Relaxed structures: amorphous Fe64Ta20Si16

A learned potential made each cell by melting and quenching, and DFT then relaxed it at 0 K.

A cell of the glass, with its volume free (64 Fe, 16 Si and 20 Ta atoms), relaxed in r2SCAN:
100
Lattice="10.9261 0 0 0 10.9261 0 0 0 10.9261" pbc="T T T"
Fe 10.002 0.711 0.15
Fe 8.413 2.36 0.08
Fe 5.433 7.897 0.319
Fe 9.832 9.299 0.341
Fe 4.433 3.712 0.422
Ta 9.16 4.844 0.368
Ta 1.056 6.159 0.462
Fe 0.339 3.07 0.584
Fe 4.92 1.329 0.981
Si 2.661 2.245 1.033
Fe 3.391 9.654 1.229
Fe 0.99 0.537 1.543
Fe 6.74 3.56 1.547
Fe 7.676 0.635 1.592
Si 5.675 10.13 1.634
Fe 4.91 5.625 1.731
Fe 7.202 6.336 1.663
Fe 3.17 7.258 1.742
Fe 7.697 8.793 1.675
Fe 2.495 4.672 1.88
Fe 1.185 8.897 1.888
Ta 9.785 7.234 2.072
Ta 9.416 2.488 2.338
Fe 10.916 4.734 2.531
Ta 9.789 10.31 2.76
Fe 1.231 2.52 2.966
Fe 8.569 4.99 3.012
Ta 3.258 0.479 3.093
Ta 5.463 7.932 3.11
Fe 5.992 1.118 3.241
Ta 4.316 3.272 3.154
Fe 1.372 6.625 3.205
Fe 6.215 5.272 3.534
Fe 7.337 9.914 3.663
Fe 2.704 8.708 3.843
Fe 7.109 3.072 4.009
Fe 7.915 7.395 3.993
Si 0.236 8.45 4.097
Ta 3.718 5.973 4.229
Fe 8.409 1.096 4.256
Fe 1.134 10.565 4.283
Si 1.524 4.439 4.368
Fe 4.982 10.081 4.422
Si 10.658 1.353 4.548
Fe 9.625 3.633 4.613
Ta 10.264 6.153 4.904
Fe 2.17 2.051 5.16
Si 7.768 5.122 5.302
Ta 4.814 1.647 5.496
Fe 5.418 4.24 5.563
Fe 5.971 6.622 5.569
Fe 6.879 0.234 5.662
Fe 4.16 8.199 5.705
Si 2.995 10.518 5.694
Si 6.642 8.807 5.751
Ta 9.389 9.362 5.775
Fe 1.843 6.635 5.958
Fe 3.119 4.076 6.191
Fe 1.136 8.951 6.439
Si 10.344 2.765 6.52
Ta 7.619 2.726 6.563
Fe 8.171 7.125 6.618
Fe 9.152 0.747 6.693
Fe 0.757 4.626 6.714
Ta 0.886 0.738 6.953
Fe 4.14 6.111 7.044
Fe 9.291 4.792 7.097
Fe 4.904 10.079 7.06
Fe 10.541 7.027 7.43
Fe 6.61 5.211 7.532
Fe 3.42 1.16 7.561
Si 5.283 3.074 7.707
Fe 7.502 10.048 7.705
Si 3.296 8.169 7.917
Fe 5.956 0.939 8.148
Si 2.054 3.085 8.11
Ta 5.998 7.788 8.381
Fe 2.128 5.943 8.545
Fe 2.289 10.212 8.499
Fe 8.802 8.404 8.636
Ta 10.258 10.339 8.746
Fe 4.161 4.589 8.826
Si 8.2 1.213 8.902
Si 8.435 6.089 8.862
Fe 1.019 8.115 8.938
Ta 10.416 2.598 9.023
Fe 7.936 3.753 8.998
Fe 10.8 5.096 9.178
Fe 3.84 2.099 9.647
Ta 4.589 10.26 9.657
Fe 1.564 1.252 9.863
Fe 6.23 2.329 10.131
Fe 10.152 7.206 10.163
Fe 2.143 3.974 10.276
Ta 6.273 5.353 10.296
Fe 3.019 8.17 10.329
Ta 7.359 10.077 10.33
Si 3.673 5.941 10.674
Fe 7.847 7.484 10.688
Si 1.234 9.905 10.65

A cell of the glass, with its volume free (64 Fe, 16 Si and 20 Ta atoms), relaxed in r2SCAN:
100
Lattice="10.9197 0 0 0 10.9197 0 0 0 10.9197" pbc="T T T"
Fe 9.233 1.772 0.087
Si 9.615 4.257 0.335
Fe 9.226 7.057 0.319
Fe 4.463 0.142 0.705
Si 0.245 0.502 0.724
Fe 0.581 7.007 0.768
Fe 2.419 1.627 0.905
Fe 8.713 10 0.941
Fe 7.6 5.559 1.17
Fe 3.106 6.795 1.151
Ta 2.112 9.321 1.356
Si 7.297 8.098 1.525
Ta 6.919 1.147 1.589
Fe 3.769 4.189 1.616
Fe 1.268 4.735 1.639
Si 6.119 3.766 1.85
Fe 10.877 2.743 2.076
Fe 8.425 3.18 2.066
Fe 4.966 8.973 2.076
Fe 10.58 9.385 2.146
Fe 4.714 1.962 2.507
Fe 9.815 5.243 2.46
Ta 5.269 6.304 2.482
Fe 9.486 0.859 2.647
Fe 9.268 7.519 2.637
Si 3.412 0.054 2.861
Fe 1.062 0.518 2.947
Fe 0.753 7.07 3.128
Fe 7.788 9.993 3.071
Ta 2.432 2.767 3.289
Si 2.823 5.464 3.425
Fe 3.082 7.832 3.378
Fe 7.426 4.843 3.697
Fe 4.833 4.138 3.929
Si 1.285 9.394 3.93
Fe 5.731 0.152 3.957
Fe 0.631 4.458 3.995
Fe 6.896 2.428 4.059
Ta 7.087 7.711 4.128
Fe 9.315 3.278 4.317
Si 4.789 8.889 4.544
Ta 9.616 9.095 4.647
Fe 0.353 1.97 4.667
Fe 8.608 0.76 4.855
Ta 9.537 6.045 4.932
Si 4.615 2.03 4.952
Fe 2.677 0.639 5.091
Fe 1.472 6.322 5.278
Fe 2.779 3.898 5.625
Fe 7.148 9.798 5.643
Si 6.763 5.828 5.72
Ta 4.162 6.254 5.673
Ta 2.574 8.681 5.972
Fe 0.59 10.719 6.005
Fe 5.591 3.814 6.201
Fe 0.152 3.993 6.26
Fe 10.885 7.855 6.439
Fe 4.721 10.493 6.351
Ta 6.742 1.296 6.577
Fe 9.89 1.827 6.61
Fe 5.718 8.034 6.554
Fe 1.664 2.114 6.816
Ta 8.238 4.015 6.786
Ta 8.207 7.55 7.109
Fe 4.112 1.839 7.205
Ta 9.408 10.13 7.292
Si 2.53 0.023 7.553
Si 10.124 5.697 7.582
Ta 1.854 6.289 7.758
Ta 3.869 4.173 8.081
Fe 1.022 9.228 8.121
Fe 7.049 10.135 8.115
Ta 6.174 5.761 8.249
Fe 3.441 8.742 8.256
Fe 8.389 1.618 8.44
Si 1.185 3.705 8.437
Fe 6.354 3.163 8.505
Ta 0.216 0.963 8.868
Fe 9.722 3.471 8.912
Fe 10.402 7.582 8.947
Si 5.751 8.366 8.854
Ta 4.773 0.037 8.984
Fe 2.657 1.908 9.337
Fe 4.038 6.689 9.301
Fe 8.478 5.602 9.405
Fe 8.128 8.373 9.639
Si 8.812 10.633 9.705
Fe 0.1 5.443 9.883
Fe 6.828 1.036 10.043
Si 1.921 7.835 9.953
Fe 2.221 10.463 9.981
Ta 2.552 4.821 10.388
Fe 10.802 9.33 10.451
Fe 0.607 2.917 10.614
Fe 7.422 3.409 10.615
Fe 4.101 8.816 10.644
Ta 4.738 2.558 10.671
Fe 5.334 4.958 10.684
Fe 6.452 9.721 10.845
Fe 5.914 7.175 10.885

A cell of the glass, with its volume free (64 Fe, 16 Si and 20 Ta atoms), relaxed in r2SCAN:
100
Lattice="10.9309 0 0 0 10.9309 0 0 0 10.9309" pbc="T T T"
Si 4.031 7.887 0.356
Fe 8.396 10.663 0.359
Ta 0.141 0.479 0.647
Ta 2.19 2.563 0.646
Si 0.561 4.818 0.582
Fe 8.14 8.306 0.812
Fe 2.742 5.729 0.87
Ta 5.45 5.467 0.963
Fe 10.151 3.183 1.207
Fe 4.541 3.136 1.463
Fe 7.947 6.024 1.601
Ta 1.584 8.667 1.574
Fe 10.454 6.841 1.672
Fe 7.656 3.477 1.827
Fe 6.037 7.9 1.812
Fe 9.811 9.387 1.939
Ta 5.852 1.115 2.121
Fe 4.224 9.714 2.054
Fe 2.523 0.473 2.314
Ta 8.927 1.057 2.501
Si 7.315 9.812 2.475
Fe 3.832 7.371 2.608
Fe 0.64 1.987 2.837
Fe 1.094 4.377 2.842
Si 3.555 5.072 3.095
Fe 1.673 6.728 3.331
Fe 0.39 10.608 3.251
Si 9.819 3.486 3.445
Fe 5.744 3.891 3.374
Fe 8.401 7.647 3.422
Fe 3.106 2.731 3.639
Si 8.017 5 3.809
Fe -0.001 8.313 3.811
Si 4.237 0.3 4.024
Fe 5.421 9.045 3.994
Ta 5.921 6.47 4.061
Fe 7.674 2.641 4.162
Fe 10.249 6.063 4.246
Fe 9.103 9.934 4.26
Ta 2.585 9.186 4.413
Fe 7.131 0.324 4.472
Fe 1.797 0.831 4.837
Fe 9.815 1.315 4.966
Si 0.714 2.899 4.999
Fe 3.664 6.84 5.044
Fe 5.417 2.089 5.076
Fe 4.384 4.423 5.257
Ta 1.689 5.237 5.39
Fe 7.158 8.784 5.535
Fe 0.179 10.117 5.62
Fe 9.363 3.879 5.8
Fe 8.095 6.357 5.761
Fe 9.623 8.195 5.895
Ta 6.732 4.259 6.119
Fe 2.767 2.718 6.223
Fe 0.991 7.798 6.198
Fe 3.759 0.625 6.295
Fe 4.569 9.194 6.339
Fe 7.808 1.803 6.467
Fe 6.089 0.129 6.551
Si 10.31 5.893 6.685
Fe 8.634 10.499 6.817
Fe 0.239 1.148 7.105
Ta 5.662 6.822 7.093
Fe 3.066 7.526 7.198
Fe 2.155 10.091 7.165
Ta 0.623 3.698 7.545
Ta 3.567 4.718 7.606
Si 8.024 7.884 7.6
Ta 5.315 2.475 7.884
Si 10.723 9.623 7.909
Fe 1.377 6.162 8.055
Fe 6.387 9.342 8.089
Fe 8.22 5.639 8.177
Fe 10.298 7.447 8.425
Ta 8.429 3.172 8.459
Fe 4.485 10.881 8.507
Ta 2.677 1.957 8.715
Fe 6.055 4.858 8.924
Si 4.357 8.561 8.923
Fe 1.774 8.539 9.04
Fe 9.674 0.542 9.122
Ta 7.121 0.714 9.076
Fe 1.099 0.118 9.286
Fe 10.373 5.099 9.3
Fe 8.504 9.262 9.382
Fe 3.731 6.326 9.54
Fe 1.903 4.479 9.677
Fe 10.903 2.711 9.87
Ta 6.547 7.21 9.896
Si 4.135 3.907 10.084
Si 9.249 6.836 10.415
Si 4.756 1.42 10.466
Fe 0.936 6.828 10.457
Fe 10.621 9.023 10.455
Fe 6.398 3.087 10.554
Fe 8.19 4.626 10.58
Ta 2.967 10.467 10.78
Si 8.639 2.016 10.876
Ta 5.938 9.857 10.894

A cell of the glass, with its volume free (64 Fe, 16 Si and 20 Ta atoms), relaxed in r2SCAN:
100
Lattice="10.9155 0 0 0 10.9155 0 0 0 10.9155" pbc="T T T"
Si 8.25 1.542 0.218
Fe 8.063 8.294 0.24
Fe 10.569 4.631 0.491
Fe 7.811 5.72 0.528
Si 6.628 3.37 0.588
Fe 5.957 1.047 0.8
Fe 2.305 2.557 0.844
Fe 5.222 5.254 0.834
Fe 0.678 10.441 0.938
Si 2.983 4.751 1.201
Si 3.684 0.668 1.281
Si 9.953 6.897 1.276
Fe 5.085 9.542 1.404
Fe 8.847 3.298 1.635
Fe 3.281 7.157 1.71
Fe 0.974 8.269 1.848
Si 7.38 10.307 1.788
Fe 4.619 2.874 2.004
Ta 5.961 7.26 2.024
Fe 9.458 9.179 2.238
Ta 9.768 0.915 2.361
Fe 1.523 1.069 2.391
Fe 0.241 3.23 2.445
Fe 1.134 5.778 2.516
Fe 2.809 9.803 2.603
Fe 7.068 1.949 2.808
Fe 9.674 5.118 2.838
Ta 6.951 4.639 2.887
Fe 8.229 7.088 2.93
Fe 4.387 5.237 3.21
Fe 2.496 3.477 3.338
Ta 5.329 0.016 3.614
Fe 10.47 7.463 3.681
Fe 4.258 8.131 3.761
Fe 6.834 8.811 3.932
Fe 0.453 10.115 3.874
Si 1.869 7.983 3.98
Fe 8.222 10.91 4.016
Si 2.979 1.196 4.199
Fe 4.813 2.796 4.435
Fe 0.599 1.754 4.487
Ta 9.061 2.904 4.489
Fe 2.558 5.713 4.56
Fe 0.435 4.276 4.681
Fe 5.863 6.573 4.769
Ta 8.58 5.843 5.124
Fe 2.897 9.901 5.066
Fe 6.721 3.876 5.162
Si 9.088 8.775 5.177
Fe 6.897 1.523 5.502
Fe 0.562 6.497 5.541
Fe 4.35 4.945 5.862
Fe 5.065 8.993 5.877
Fe 4.443 0.76 5.978
Ta 2.496 3.101 6.005
Fe 7.123 10.099 5.996
Ta 9.727 0.341 6.113
Fe 2.963 7.601 6.076
Ta 0.661 8.99 6.345
Fe 1.685 0.578 6.423
Fe 7.222 7.687 6.496
Fe 10.836 2.534 6.723
Fe 10.175 4.704 6.703
Fe 6.416 5.272 6.907
Fe 9.649 7.049 7.098
Fe 5.528 2.899 7.201
Fe 8.228 3.061 7.251
Si 7.665 0.714 7.67
Ta 1.572 5.557 7.724
Ta 4.712 6.92 7.673
Ta 3.356 9.798 7.827
Si 3.496 1.647 7.955
Fe 5.471 0.46 8.078
Fe 3.71 4.185 8.1
Si 8.421 5.285 8.085
Si 6.166 9.151 8.078
Ta 8.967 9.309 8.244
Fe 1.38 2.25 8.548
Si 0.276 7.824 8.632
Fe 2.524 7.719 8.695
Fe 9.472 1.451 8.87
Si 10.598 3.875 8.89
Ta 0.587 10.534 8.918
Fe 7.416 7.277 8.965
Fe 6.813 2.139 9.344
Ta 6.125 4.881 9.372
Fe 9.602 6.45 9.761
Fe 1.82 4.09 9.985
Fe 3.656 5.829 9.992
Fe 7.109 10.461 10.028
Fe 2.464 0.811 10.091
Fe 8.616 3.695 10.069
Si 4.692 10.613 10.121
Ta 4.352 2.729 10.198
Ta 5.213 7.817 10.255
Fe 10.601 8.635 10.692
Ta 1.303 6.493 10.753
Fe 9.367 10.522 10.83
Ta 0.001 1.991 10.866
Ta 2.662 9.137 10.857
